Relaxed crystal structures

In2SiTe (I-42d), relaxed in r2SCAN+rVV10:
{"group": "I-42d", "cell": {"a": 6.311, "c": 12.645}, "sites": [["In", "8d", 0.2011, 0.25, 0.125], ["Si", "4a", 0, 0, 0], ["Te", "4b", 0, 0, 0.5]]}
